Relaxed structures from a DFT study of a C vacancy near the interface of SiO2 on the polar faces of 4H-SiC

They can include metastable forms and reference structures, such as a clean host or a free molecule. Learned potentials proposed many of the starting structures, and made any amorphous part.

A periodic cell (C90H8O63Si120, charge -4), relaxed in r2SCAN:
281
Lattice="11.0972 0 0 -0.4268 11.089 0 -0.8096 0.6209 25.9901" pbc="T T T"
C 4.147 4.639 0.433
C 4.979 1.669 0.63
C 1.942 2.426 0.615
Si 0.703 3.834 0.611
C 3.223 7.741 0.591
C 10.016 3.096 0.703
C 6.194 6.889 0.705
C 8.312 9.058 0.719
C 2.34 10.629 0.738
C 10.872 0.164 0.761
C 7.982 1.059 0.784
C 7.09 3.93 0.793
C 9.313 6.079 0.836
C 0.221 8.336 0.84
C 5.344 9.862 0.777
C 1.258 5.465 1.129
Si 3.645 2.952 1.21
Si 5.761 5.145 1.315
Si 2.968 5.951 1.258
Si 1.928 8.875 1.35
Si 7.057 10.35 1.305
Si 1.478 0.762 1.363
Si 6.631 2.219 1.371
Si 8.802 4.351 1.411
Si 7.916 7.322 1.35
Si 4.898 8.13 1.353
Si 10.022 9.539 1.395
Si 4.063 11.083 1.357
Si 9.68 1.446 1.494
Si -0.062 6.596 1.52
C 3.639 2.871 3.134
C 1.461 0.739 3.249
C 5.689 5.119 3.183
C 7.875 7.339 3.236
C 4.838 8.088 3.205
C 1.891 8.923 3.239
C 7.034 10.323 3.213
C 4.043 11.064 3.239
C 9.617 1.438 3.334
C 6.61 2.174 3.253
C 8.755 4.399 3.284
C 9.995 9.569 3.275
C 0.659 3.677 3.384
C -0.2 6.649 3.373
Si 3.904 6.196 3.497
Si 6.172 0.453 3.847
Si 3.185 1.209 3.827
Si 5.298 3.421 3.809
Si 2.403 4.191 3.822
Si 7.384 5.612 3.832
Si 6.534 8.552 3.816
Si 3.612 9.326 3.836
Si 0.238 2.012 3.906
Si 8.315 2.679 3.883
Si 10.509 4.88 3.891
Si 1.604 7.143 3.894
Si 9.586 7.835 3.905
Si 0.616 10.099 3.865
Si 8.726 10.797 3.887
C 5.292 3.397 5.74
C 4.382 6.351 5.729
C 6.558 8.576 5.738
C 6.155 0.44 5.759
C 3.17 1.193 5.761
C 0.179 1.9 5.823
C 8.288 2.66 5.783
C 2.335 4.125 5.811
C 10.417 4.896 5.811
C 7.409 5.621 5.75
C 1.457 7.123 5.826
C 9.55 7.849 5.802
C 3.586 9.329 5.76
C 0.604 10.065 5.784
C 8.702 10.783 5.786
Si 5.665 5.153 6.305
Si 7.832 7.348 6.348
Si 4.836 8.044 6.315
Si 1.463 0.698 6.394
Si 9.57 1.419 6.378
Si 6.568 2.168 6.356
Si 3.591 2.917 6.382
Si 0.624 3.648 6.35
Si 8.71 4.401 6.36
Si 2.74 5.862 6.378
Si -0.242 6.618 6.376
Si 1.886 8.827 6.388
Si 9.993 9.564 6.388
Si 6.991 10.288 6.371
Si 4.017 11.043 6.368
C 5.702 5.128 8.247
C 1.467 0.693 8.314
C 9.555 1.413 8.276
C 6.564 2.147 8.268
C 3.602 2.898 8.313
C 0.616 3.648 8.28
C 8.704 4.379 8.271
C 2.727 5.862 8.321
C -0.241 6.608 8.282
C 7.837 7.351 8.252
C 4.861 8.083 8.269
C 1.89 8.832 8.308
C 9.994 9.563 8.3
C 6.995 10.297 8.293
C 4.019 11.041 8.297
Si 10.018 3.131 8.847
Si 6.966 3.882 8.828
Si 9.138 6.134 8.828
Si 7.854 0.937 8.903
Si 4.867 1.669 8.931
Si 1.89 2.427 8.917
Si 4.011 4.631 8.908
Si 1.027 5.365 8.909
Si 6.133 6.847 8.87
Si 3.167 7.584 8.909
Si 0.181 8.324 8.9
Si 8.277 9.064 8.892
Si 5.287 9.794 8.904
Si 2.317 10.548 8.918
Si -0.679 11.292 8.904
C 10.029 3.111 10.731
C 6.963 3.863 10.703
C 9.138 6.135 10.696
C 7.859 0.936 10.84
C 4.019 4.624 10.845
C 1.028 5.359 10.846
C 6.144 6.844 10.797
C 3.173 7.587 10.842
C 0.175 8.316 10.814
C 8.278 9.061 10.81
C 5.292 9.8 10.837
C 2.311 10.544 10.827
C -0.684 11.292 10.819
C 4.866 1.663 10.886
C 1.889 2.426 10.852
Si 8.71 4.369 11.107
Si 1.456 0.694 11.416
Si 6.588 2.178 11.449
Si 5.75 5.107 11.389
Si -0.279 6.578 11.398
Si 7.859 7.315 11.386
Si 1.88 8.817 11.423
Si 9.995 9.56 11.4
Si 7.003 10.293 11.437
Si 9.569 1.441 11.45
Si 3.585 2.915 11.495
Si 0.584 3.637 11.457
Si 2.744 5.86 11.452
Si 4.882 8.075 11.457
Si 4.006 11.013 11.478
C 8.72 4.351 12.841
C 1.459 0.688 13.291
C 5.798 5.091 13.288
C -0.304 6.547 13.317
C 7.882 7.284 13.301
C 1.861 8.809 13.314
C 9.997 9.572 13.286
C 7.006 10.288 13.342
C 6.604 2.186 13.404
C 0.547 3.637 13.435
C 2.766 5.872 13.379
C 4.902 8.067 13.423
C 4.003 10.992 13.417
C 9.566 1.464 13.46
C 3.567 2.929 13.482
Si 7.618 5.452 13.809
Si 8.338 2.891 13.896
Si 10.178 4.806 13.863
Si 4.537 6.31 13.929
Si 1.402 7.084 13.906
Si 9.578 7.826 13.856
Si 0.6 10.054 13.898
Si 8.711 10.789 13.944
Si 6.154 0.434 13.962
Si 3.147 1.157 13.976
Si 0.209 1.885 14.009
Si 5.331 3.422 13.97
Si 2.235 4.203 14.042
Si 6.644 8.537 13.971
Si 3.542 9.229 14.035
C 8.701 4.422 15.167
H 1.242 7.157 15.355
O 9.523 7.951 15.496
O 6.05 0.408 15.587
O 2.946 1.027 15.619
O 5.494 3.628 15.614
O 4.779 6.176 15.571
O 6.969 8.568 15.617
O 0.653 10.212 15.556
O 8.713 10.524 15.588
O 0.421 1.664 15.684
O 2.002 4.478 15.672
O 3.321 8.959 15.668
Si 8.469 9.009 16.141
Si 1.52 0.541 16.24
H 8.681 4.462 16.253
Si 5.183 4.925 16.527
Si 6.226 0.715 17.139
H 10.394 1.73 17.06
Si 2.401 5.137 17.096
O 2.434 6.753 17.106
Si 3.085 8.243 17.111
O 7.444 1.759 17.311
O 3.884 4.592 17.434
O 4.888 1.41 17.745
O 6.279 5.283 17.66
O 8.743 8.938 17.712
O 4.555 8.15 17.773
O 1.21 11.478 17.846
O 10.012 1.497 17.92
O 6.099 10.376 17.863
O 2.116 9.097 18.088
O 1.494 4.575 18.308
Si 8.608 2.107 18.379
O 8.714 3.731 18.513
Si 5.581 9.042 18.631
O 8.94 6.442 18.681
Si 8.391 7.952 18.94
Si 1.479 10.305 18.963
Si 4.562 2.185 19.135
O 6.777 8.04 19.056
O 3.003 2.582 19.221
Si 5.893 5.011 19.253
O 5.506 3.451 19.382
Si 8.713 5.035 19.479
Si 1.895 3.683 19.621
H 4.845 5.896 19.745
O 0.077 9.949 19.67
O 8.175 1.375 19.752
O 4.824 9.539 19.949
O 0.54 2.948 20.11
O 7.24 5.195 20.133
O 2.502 10.665 20.185
O 4.962 1.145 20.291
O 9.06 8.525 20.273
O 9.83 4.818 20.61
Si 4.061 10.746 20.689
O 2.466 4.62 20.827
Si -0.987 9.611 20.854
Si -0.477 3.541 21.247
Si 8.686 1.103 21.269
O 9.266 10.918 21.293
O 9.559 2.414 21.652
O 1.057 6.625 21.742
O -0.231 8.924 22.093
O 7.358 0.885 22.165
Si 1.697 5.191 22.167
O 4.56 10.619 22.209
O 0.482 4.114 22.411
Si 0.212 7.532 22.806
Si 5.65 11.49 23.078
O 9.986 6.671 23.192
O 2.601 5.439 23.458
O 5.237 1.55 23.769
O 8.469 4.42 23.991
O 1.202 7.83 24.039
O 4.236 3.704 24.161
O 2.286 10.118 24.233
O 2.705 1.587 24.318
O 9.619 2.035 24.267
O 5.102 6.049 24.251
O 6.74 8.241 24.307
O 3.975 8.258 24.258
O 8.751 10.389 24.338
O 6.209 10.627 24.286
O 0.005 11.395 24.303
Si 9.52 5.66 24.392
Si 3.756 5.162 24.605
Si 4.143 2.226 24.75
Si 5.34 7.546 24.844
Si 2.458 8.595 24.774
Si 10.054 0.599 24.902
O -0.289 4.861 24.927
Si 7.371 9.671 24.875
Si 1.511 11.364 24.892
Si 8.643 3.13 25.012
O 7.341 2.121 25.342
O 8.726 6.695 25.371
H 1.249 2.853 25.53
H 6.315 4.532 25.689
H -0.63 8.853 25.74
H 4.502 10.494 25.676

A periodic cell (C90H8O63Si120, charge -3, net moment 1 μB), relaxed in r2SCAN:
281
Lattice="11.0972 0 0 -0.4268 11.089 0 -0.8096 0.6209 25.9901" pbc="T T T"
C 4.159 4.646 0.434
C 4.971 1.675 0.636
C 1.942 2.423 0.627
C 3.241 7.734 0.595
C 10.022 3.09 0.714
Si 0.706 3.831 0.664
C 6.208 6.891 0.696
C 8.316 9.056 0.715
C 2.34 10.616 0.743
C 10.874 0.157 0.762
C 7.984 1.061 0.777
C 7.096 3.925 0.787
C 9.324 6.072 0.836
C 0.226 8.322 0.839
C 5.349 9.873 0.775
Si 3.641 2.962 1.207
C 1.3 5.461 1.214
Si 5.78 5.146 1.294
Si 3.003 5.954 1.254
Si 7.929 7.324 1.348
Si 4.917 8.142 1.328
Si 1.934 8.857 1.348
Si 7.065 10.354 1.296
Si 1.478 0.75 1.363
Si 6.627 2.216 1.366
Si 8.805 4.344 1.407
Si 10.026 9.531 1.392
Si 4.058 11.087 1.355
Si 9.68 1.438 1.494
Si -0.06 6.591 1.534
C 3.601 2.947 3.137
C 1.46 0.715 3.25
C 6.588 2.18 3.248
C 5.719 5.131 3.182
C 7.875 7.343 3.235
C 4.87 8.113 3.198
C 1.904 8.837 3.238
C 7.033 10.329 3.208
C 4.029 11.075 3.237
C 9.598 1.422 3.333
C 8.734 4.387 3.28
C 9.998 9.557 3.273
C 0.589 3.634 3.357
C -0.243 6.626 3.379
Si 4.181 6.303 3.541
Si 6.164 0.456 3.849
Si 3.168 1.236 3.83
Si 5.284 3.43 3.815
Si 2.266 4.222 3.82
Si 7.411 5.616 3.841
Si 6.565 8.573 3.822
Si 3.601 9.329 3.841
Si 0.211 1.973 3.913
Si 8.299 2.669 3.885
Si 10.467 4.856 3.895
Si 1.546 7.027 3.911
Si 9.576 7.833 3.912
Si 0.625 10.059 3.865
Si 8.725 10.788 3.889
C 5.287 3.4 5.736
C 4.391 6.354 5.675
C 6.562 8.579 5.736
C 6.152 0.439 5.755
C 3.165 1.198 5.756
C 0.175 1.895 5.821
C 8.281 2.656 5.781
C 2.32 4.132 5.789
C 10.409 4.886 5.809
C 7.412 5.622 5.75
C 1.454 7.111 5.822
C 9.55 7.845 5.803
C 3.585 9.328 5.755
C 0.605 10.055 5.779
C 8.702 10.779 5.785
Si 5.674 5.149 6.308
Si 4.842 8.056 6.317
Si 1.46 0.692 6.394
Si 9.564 1.415 6.382
Si 6.563 2.166 6.358
Si 3.584 2.92 6.377
Si 0.614 3.644 6.359
Si 8.706 4.394 6.367
Si 2.737 5.859 6.37
Si -0.248 6.608 6.382
Si 7.835 7.349 6.357
Si 1.884 8.82 6.388
Si 9.992 9.56 6.393
Si 6.992 10.291 6.376
Si 4.013 11.046 6.369
C 5.697 5.131 8.236
C 1.464 0.69 8.308
C 9.552 1.411 8.274
C 6.559 2.147 8.264
C 3.597 2.9 8.302
C 0.615 3.646 8.275
C 8.701 4.377 8.268
C 2.734 5.861 8.304
C -0.242 6.605 8.279
C 7.836 7.351 8.252
C 4.859 8.078 8.257
C 1.889 8.826 8.3
C 9.993 9.561 8.297
C 6.992 10.297 8.29
C 4.014 11.04 8.29
Si 6.963 3.881 8.828
Si 9.136 6.132 8.832
Si 7.851 0.937 8.906
Si 4.862 1.67 8.93
Si 1.887 2.424 8.918
Si 10.015 3.128 8.85
Si 4.009 4.629 8.908
Si 1.029 5.364 8.907
Si 6.133 6.847 8.873
Si 3.166 7.583 8.908
Si 0.179 8.322 8.902
Si 8.275 9.064 8.896
Si 5.284 9.795 8.902
Si 2.313 10.545 8.917
Si -0.682 11.29 8.906
C 10.027 3.11 10.728
C 6.96 3.864 10.697
C 9.137 6.135 10.694
C 7.856 0.937 10.836
C 1.887 2.425 10.845
C 4.017 4.624 10.838
C 1.029 5.358 10.837
C 6.142 6.844 10.792
C 3.172 7.585 10.835
C 0.173 8.314 10.809
C 8.276 9.061 10.807
C 5.289 9.798 10.83
C 2.308 10.542 10.821
C -0.687 11.292 10.816
C 4.862 1.663 10.879
Si 8.707 4.369 11.107
Si 1.454 0.692 11.416
Si 6.584 2.179 11.448
Si 5.748 5.107 11.389
Si -0.279 6.577 11.399
Si 7.857 7.314 11.388
Si 1.878 8.816 11.422
Si 9.993 9.559 11.401
Si 7 10.293 11.437
Si 9.566 1.441 11.453
Si 3.582 2.914 11.496
Si 0.582 3.636 11.457
Si 2.743 5.859 11.453
Si 4.88 8.074 11.458
Si 4.003 11.012 11.477
C 8.717 4.35 12.838
C 1.458 0.688 13.286
C 5.796 5.091 13.283
C -0.305 6.546 13.313
C 7.88 7.284 13.297
C 1.86 8.808 13.31
C 9.996 9.571 13.283
C 7.003 10.288 13.338
C 6.601 2.186 13.398
C 0.545 3.637 13.43
C 2.765 5.871 13.374
C 4.901 8.066 13.419
C 4.001 10.991 13.412
C 9.565 1.464 13.454
C 3.565 2.929 13.477
Si 7.615 5.451 13.808
Si 8.336 2.89 13.894
Si 10.175 4.805 13.861
Si 4.535 6.31 13.928
Si 1.401 7.083 13.905
Si 9.576 7.825 13.855
Si 0.598 10.054 13.897
Si 8.709 10.788 13.943
Si 6.152 0.434 13.962
Si 3.146 1.156 13.974
Si 0.208 1.885 14.007
Si 5.329 3.422 13.968
Si 2.233 4.204 14.042
Si 6.642 8.537 13.97
Si 3.54 9.228 14.036
C 8.698 4.421 15.164
H 1.241 7.156 15.354
O 9.521 7.951 15.493
O 6.05 0.414 15.584
O 2.944 1.028 15.614
O 5.494 3.63 15.609
O 4.778 6.176 15.567
O 6.968 8.569 15.613
O 0.652 10.213 15.552
O 8.712 10.524 15.584
O 0.419 1.664 15.678
O 1.997 4.48 15.669
O 3.32 8.956 15.665
Si 8.468 9.01 16.141
Si 1.519 0.543 16.239
H 8.678 4.461 16.25
Si 5.182 4.925 16.526
Si 6.225 0.718 17.14
H 10.393 1.735 17.067
Si 2.398 5.136 17.097
O 2.433 6.753 17.103
Si 3.082 8.243 17.112
O 7.444 1.761 17.312
O 3.881 4.588 17.428
O 4.886 1.412 17.745
O 6.278 5.285 17.656
O 8.744 8.941 17.711
O 4.55 8.155 17.777
O 1.209 11.483 17.843
O 10.012 1.498 17.926
O 6.097 10.377 17.859
O 2.108 9.098 18.084
O 1.494 4.574 18.311
Si 8.607 2.112 18.38
O 8.716 3.735 18.512
Si 5.582 9.044 18.632
O 8.944 6.446 18.682
Si 8.393 7.955 18.939
Si 1.479 10.309 18.961
Si 4.564 2.188 19.134
O 6.779 8.041 19.054
O 3.004 2.583 19.23
Si 5.893 5.016 19.25
O 5.507 3.455 19.378
Si 8.713 5.04 19.478
Si 1.895 3.683 19.624
H 4.844 5.9 19.741
O 0.079 9.965 19.676
O 8.175 1.384 19.758
O 4.837 9.542 19.957
O 0.541 2.953 20.124
O 7.239 5.2 20.131
O 2.509 10.667 20.179
O 4.969 1.15 20.291
O 9.064 8.531 20.272
O 9.827 4.824 20.614
Si 4.065 10.75 20.685
O 2.464 4.623 20.833
Si -0.988 9.621 20.853
Si 8.686 1.111 21.271
Si -0.481 3.549 21.253
O 9.261 10.922 21.303
O 9.559 2.42 21.665
O 1.066 6.639 21.745
O -0.231 8.935 22.098
O 7.36 0.897 22.176
Si 1.694 5.198 22.165
O 4.555 10.63 22.212
O 0.472 4.133 22.424
Si 0.216 7.544 22.802
Si 5.649 11.494 23.077
O 9.999 6.676 23.202
O 2.599 5.449 23.462
O 5.239 1.545 23.792
O 8.505 4.422 24.001
O 1.2 7.836 24.048
O 4.227 3.704 24.168
O 2.308 10.116 24.248
O 2.696 1.586 24.33
O 9.643 2.038 24.278
O 5.115 6.041 24.252
O 3.982 8.247 24.257
O 6.75 8.239 24.299
O 8.754 10.389 24.337
O 6.207 10.625 24.287
O 0.01 11.374 24.308
Si 9.538 5.673 24.403
Si 3.758 5.168 24.592
Si 4.136 2.225 24.752
Si 5.354 7.542 24.83
Si 2.467 8.587 24.767
Si 7.373 9.672 24.865
Si 1.514 11.356 24.894
Si 9.634 11.682 24.899
Si 8.662 3.13 25.014
O -0.269 4.919 24.996
O 7.353 2.126 25.341
O 8.724 6.704 25.374
H 1.231 2.864 25.538
H 6.316 4.526 25.683
H -0.63 8.835 25.74
H 4.507 10.508 25.673

A periodic cell (C90H8O63Si120, charge -1, net moment 1 μB), relaxed in r2SCAN:
281
Lattice="11.0972 0 0 -0.4268 11.089 0 -0.8096 0.6209 25.9901" pbc="T T T"
C 4.058 4.609 0.437
C 4.918 1.636 0.635
C 0.947 5.266 0.596
C 3.164 7.614 0.601
C 7.934 1.039 0.741
C 1.87 2.368 0.749
C 6.143 6.86 0.696
C 8.269 9.021 0.704
C 2.31 10.546 0.746
C 10.837 0.104 0.76
C 9.98 3.045 0.767
C 7.001 3.905 0.801
C 9.184 6.064 0.816
C 0.187 8.278 0.797
C 5.29 9.811 0.78
Si 2.691 5.784 1.095
Si 3.606 2.912 1.217
Si 0.587 3.577 1.348
Si 5.677 5.141 1.303
Si 4.856 8.077 1.332
Si 1.905 8.79 1.341
Si 7.02 10.317 1.271
Si 1.452 0.648 1.372
Si 6.573 2.184 1.354
Si 8.715 4.321 1.39
Si -0.184 6.554 1.409
Si 7.848 7.311 1.352
Si 9.986 9.483 1.373
Si 4.022 11.045 1.353
Si 9.615 1.361 1.487
C 6.567 2.177 3.241
C 3.586 2.935 3.151
C 0.561 3.57 3.234
C 5.599 5.165 3.209
C 7.897 7.313 3.236
C 4.904 8.118 3.219
C 1.942 8.767 3.224
C 7.036 10.322 3.191
C 4.027 11.066 3.235
C 1.463 0.646 3.255
C 9.583 1.378 3.324
C 8.698 4.37 3.263
C -0.104 6.527 3.272
C 10.012 9.503 3.254
Si 3.166 1.202 3.848
Si 5.263 3.421 3.844
Si 2.258 4.187 3.772
Si 6.609 8.579 3.833
Si 6.165 0.445 3.856
Si 0.195 1.875 3.906
Si 8.282 2.638 3.884
Si 10.44 4.84 3.875
Si 7.38 5.611 3.852
Si 4.296 6.471 3.916
Si 1.767 6.933 3.872
Si 9.648 7.768 3.873
Si 3.617 9.329 3.856
Si 0.64 9.984 3.869
Si 8.73 10.74 3.889
C 2.337 4.121 5.742
C 7.437 5.595 5.749
C 6.6 8.569 5.74
C 6.171 0.42 5.755
C 3.183 1.175 5.757
C 0.199 1.89 5.788
C 8.294 2.63 5.77
C 5.304 3.39 5.751
C 10.443 4.843 5.764
C 4.475 6.36 5.807
C 1.509 7.064 5.782
C 9.6 7.795 5.764
C 3.616 9.307 5.762
C 0.631 10.018 5.771
C 8.73 10.749 5.777
Si 1.482 0.662 6.394
Si 9.58 1.392 6.38
Si 6.58 2.144 6.374
Si 3.602 2.897 6.383
Si 0.642 3.624 6.375
Si 8.729 4.361 6.365
Si 5.732 5.117 6.379
Si 2.769 5.838 6.412
Si -0.198 6.57 6.365
Si 7.873 7.325 6.355
Si 4.896 8.077 6.394
Si 1.917 8.785 6.388
Si 10.02 9.521 6.389
Si 7.02 10.28 6.392
Si 4.036 11.028 6.386
C 7.867 7.331 8.242
C 1.481 0.667 8.293
C 9.579 1.39 8.261
C 6.583 2.128 8.266
C 3.615 2.885 8.295
C 0.643 3.625 8.265
C 8.732 4.356 8.253
C 5.733 5.107 8.268
C 2.764 5.835 8.313
C -0.21 6.575 8.255
C 4.893 8.073 8.291
C 1.914 8.797 8.29
C 10.016 9.531 8.283
C 7.018 10.281 8.292
C 4.037 11.023 8.293
Si 6.997 3.856 8.848
Si 9.167 6.112 8.831
Si 7.876 0.918 8.917
Si 4.884 1.653 8.942
Si 1.911 2.4 8.925
Si 10.04 3.106 8.853
Si 4.038 4.604 8.933
Si 1.054 5.342 8.92
Si 6.169 6.831 8.897
Si 3.193 7.565 8.928
Si 0.203 8.296 8.902
Si 8.301 9.044 8.904
Si 5.312 9.789 8.932
Si 2.334 10.522 8.919
Si -0.661 11.263 8.907
C 10.051 3.093 10.721
C 6.988 3.845 10.704
C 9.162 6.117 10.687
C 7.88 0.921 10.835
C 1.909 2.407 10.84
C 4.041 4.606 10.845
C 1.052 5.339 10.836
C 6.169 6.828 10.801
C 3.195 7.566 10.839
C 0.195 8.293 10.801
C 8.298 9.043 10.807
C 5.312 9.786 10.841
C 2.329 10.524 10.814
C -0.666 11.272 10.807
C 4.883 1.649 10.879
Si 8.735 4.352 11.116
Si 1.473 0.673 11.418
Si 5.774 5.09 11.404
Si -0.257 6.559 11.408
Si 7.884 7.297 11.4
Si 1.898 8.798 11.429
Si 10.015 9.54 11.405
Si 9.589 1.423 11.459
Si 6.608 2.161 11.462
Si 3.602 2.897 11.51
Si 0.605 3.618 11.465
Si 2.766 5.841 11.467
Si 4.904 8.059 11.475
Si 7.023 10.278 11.45
Si 4.023 10.997 11.489
C 8.741 4.337 12.843
C 1.477 0.674 13.281
C 5.817 5.077 13.29
C -0.285 6.532 13.316
C 7.902 7.269 13.302
C 1.878 8.794 13.308
C 10.017 9.556 13.28
C 7.022 10.276 13.344
C 9.585 1.45 13.446
C 6.621 2.172 13.401
C 0.565 3.622 13.425
C 2.784 5.856 13.378
C 4.92 8.052 13.424
C 4.019 10.977 13.415
C 3.583 2.916 13.478
Si 7.638 5.436 13.817
Si 8.357 2.876 13.899
Si 10.197 4.79 13.869
Si 4.554 6.295 13.94
Si 1.421 7.07 13.912
Si 9.597 7.813 13.864
Si 0.618 10.042 13.9
Si 8.73 10.775 13.946
Si 6.168 0.423 13.976
Si 3.163 1.143 13.977
Si 0.226 1.871 14.007
Si 5.348 3.408 13.978
Si 6.663 8.524 13.979
Si 3.556 9.213 14.045
Si 2.248 4.19 14.054
C 8.721 4.405 15.168
H 1.259 7.146 15.359
O 9.539 7.946 15.498
O 6.047 0.42 15.594
O 2.957 1.022 15.612
O 5.506 3.616 15.615
O 4.786 6.157 15.574
O 6.988 8.562 15.616
O 0.669 10.207 15.55
O 8.734 10.519 15.582
O 0.429 1.656 15.673
O 1.994 4.471 15.674
O 3.323 8.937 15.666
Si 8.486 9.007 16.148
Si 1.531 0.54 16.238
H 8.701 4.445 16.254
Si 5.18 4.906 16.539
H 10.389 1.737 17.097
Si 2.392 5.121 17.11
O 2.435 6.738 17.113
Si 3.074 8.234 17.122
Si 6.212 0.735 17.154
O 7.437 1.775 17.316
O 3.874 4.562 17.43
O 6.27 5.272 17.671
O 8.752 8.953 17.717
O 4.876 1.439 17.759
O 4.539 8.161 17.79
O 1.222 11.495 17.84
O 6.076 10.393 17.874
O 10.001 1.513 17.955
O 2.088 9.094 18.077
O 1.485 4.562 18.327
Si 8.593 2.139 18.387
O 8.712 3.761 18.516
Si 5.572 9.052 18.64
O 8.941 6.467 18.698
Si 8.386 7.974 18.946
Si 1.471 10.313 18.952
O 6.773 8.052 19.051
Si 4.547 2.199 19.158
O 2.986 2.59 19.285
Si 5.878 5.023 19.266
O 5.485 3.466 19.421
Si 8.698 5.062 19.486
O 0.053 10.001 19.649
Si 1.868 3.688 19.655
H 4.828 5.917 19.744
O 8.14 1.436 19.773
O 4.836 9.538 19.978
O 7.225 5.216 20.144
O 0.516 2.971 20.188
O 2.494 10.654 20.181
O 4.956 1.146 20.304
O 9.044 8.566 20.282
O 9.801 4.849 20.637
Si 4.049 10.745 20.684
Si 10.084 9.677 20.824
O 2.412 4.648 20.868
Si 8.651 1.149 21.277
Si -0.523 3.579 21.291
O 9.238 10.971 21.298
O 9.509 2.457 21.716
O 1.005 6.675 21.754
O -0.236 9.019 22.079
O 7.334 0.912 22.203
Si 1.633 5.237 22.176
O 4.522 10.633 22.226
O 0.403 4.19 22.49
Si 0.154 7.617 22.767
Si 5.613 11.503 23.076
O 9.888 6.805 23.164
O 2.539 5.503 23.481
O 5.197 1.546 23.815
O 1.113 7.883 24.048
O 8.716 4.45 24.064
O 4.12 3.683 24.163
O 3.918 8.174 24.248
O 9.703 2.029 24.312
O 5.085 5.99 24.282
O 6.66 8.248 24.273
O 2.338 10.098 24.289
O 8.701 10.369 24.331
O 6.16 10.651 24.315
O -0.02 11.271 24.322
O 2.616 1.573 24.357
Si 9.502 5.86 24.422
Si 3.693 5.156 24.577
Si 4.067 2.203 24.742
Si 5.302 7.51 24.817
Si 2.419 8.549 24.757
Si 7.311 9.66 24.845
Si 1.484 11.311 24.896
Si 9.611 11.632 24.89
Si 8.735 3.125 25.038
O -0.181 5.563 25.174
O 7.383 2.15 25.327
O 8.523 6.767 25.35
H 0.981 2.995 25.643
H 6.21 4.527 25.695
H -0.635 8.861 25.691
H 4.448 10.448 25.678
